Relaxed structures from a DFT study of HfCl4 adsorbed on amorphous Si3N4 with 4.3 F and 4.3 NH per nm²

They can include metastable forms and reference structures, such as a clean host or a free molecule. Learned potentials proposed many of the starting structures, and made any amorphous part.

A slab (Cl4F5H18HfN41Si31), relaxed in r2SCAN+rVV10 with the first 39 atoms held:
100
Lattice="10.7284 0 0 0.5929 10.8538 0 0 0 30" pbc="T T F"
H 2.188 4.547 5
H 5.754 2.33 5.18
H 10.494 4.261 5.169
H 3.997 7.335 5.398
H 6.981 8.052 5.417
H 3.483 2.948 5.589
H 6.258 10.457 5.727
H 5.228 4.859 5.786
Si 1.007 4.577 5.898
H 1.956 8.568 6.009
H 10.335 1.802 6.179
N 3.734 6.919 6.282
Si 5.192 1.868 6.478
N 3.711 2.662 6.536
N 8.811 6.255 6.483
H 2.967 10.382 6.474
N 5.474 0.144 6.553
H 8.732 0.884 6.606
H 11.187 8.916 6.608
N 0.959 6.191 6.706
Si 7.428 7.49 6.714
N 8.138 0.096 6.828
Si 4.791 5.75 6.882
Si 2.231 7.385 6.867
N 10.335 8.554 7.019
N 1.193 3.546 7.276
Si 10.277 6.88 7.401
N 3.258 10.443 7.433
Si 10.619 2.415 7.501
N 6.178 6.616 7.522
Si 6.697 0.455 7.707
N 6.376 2.136 7.84
Si 2.889 3.427 7.774
Si 9.291 9.658 7.783
Si 8.696 4.95 7.914
N 7.897 8.588 7.904
N 9.094 3.269 7.985
N 3.942 4.813 8.137
N 2.371 7.853 8.543
Si 2.264 0.803 8.615
N 0.542 1.137 8.562
Si 3.47 9.267 8.649
Si 7.496 3.032 8.813
N 9.792 5.959 8.79
N 7.269 4.738 8.881
N 3.099 2.263 8.989
N 4.975 8.659 9.029
Si 6.639 8.92 9.036
Si 6.421 6.197 9.209
N 7.112 10.532 9.345
N 9.653 10.494 9.317
Si 3.923 5.096 9.826
N 3.391 10.579 9.84
Si 10.53 0.241 9.894
Si 1.952 7.067 10.103
N 7.051 7.58 10.067
N 5.006 6.294 10.228
N 2.292 5.337 10.269
N 7.789 2.442 10.41
Si 10.013 5.753 10.459
Si 8.428 10.323 10.521
Si 3.667 2.452 10.616
N 4.642 3.806 10.644
Si 4.692 7.943 10.63
N 11.093 7.057 10.735
N 0.969 9.683 10.656
N 10.491 4.107 10.82
N 3.03 7.989 11.13
N 4.754 1.263 11.199
N 10.471 1.355 11.246
Si 9.415 2.747 11.225
Si 1.426 4.238 11.327
Si 4.388 10.704 11.268
Si 10.629 8.561 11.449
N 8.948 8.855 11.378
Si 6.47 1.748 11.486
N 2.2 2.693 11.52
N 8.702 6.021 11.533
Si 7.91 7.508 11.51
H 4.978 4.086 11.56
N 5.288 9.275 11.6
N 7.38 0.383 11.89
Si 2.133 9.312 11.895
Si 1.254 1.414 12.173
H 8.634 5.412 12.337
N 2.927 10.821 12.408
H 5.479 9.1 12.581
F 6.321 2.799 12.665
F 8.978 3.04 12.724
F 1.411 4.91 12.77
F 7.018 7.555 12.831
H 8.004 10.776 12.787
N 0.846 8.751 12.889
F 0.81 1.834 13.633
H 0.936 8.081 13.639
Cl 3.83 8.458 14.358
Cl 3.912 1.767 14.508
Hf 3.313 10.669 15.043
Cl 1.129 10.683 15.783
Cl 4.367 10.409 17.083
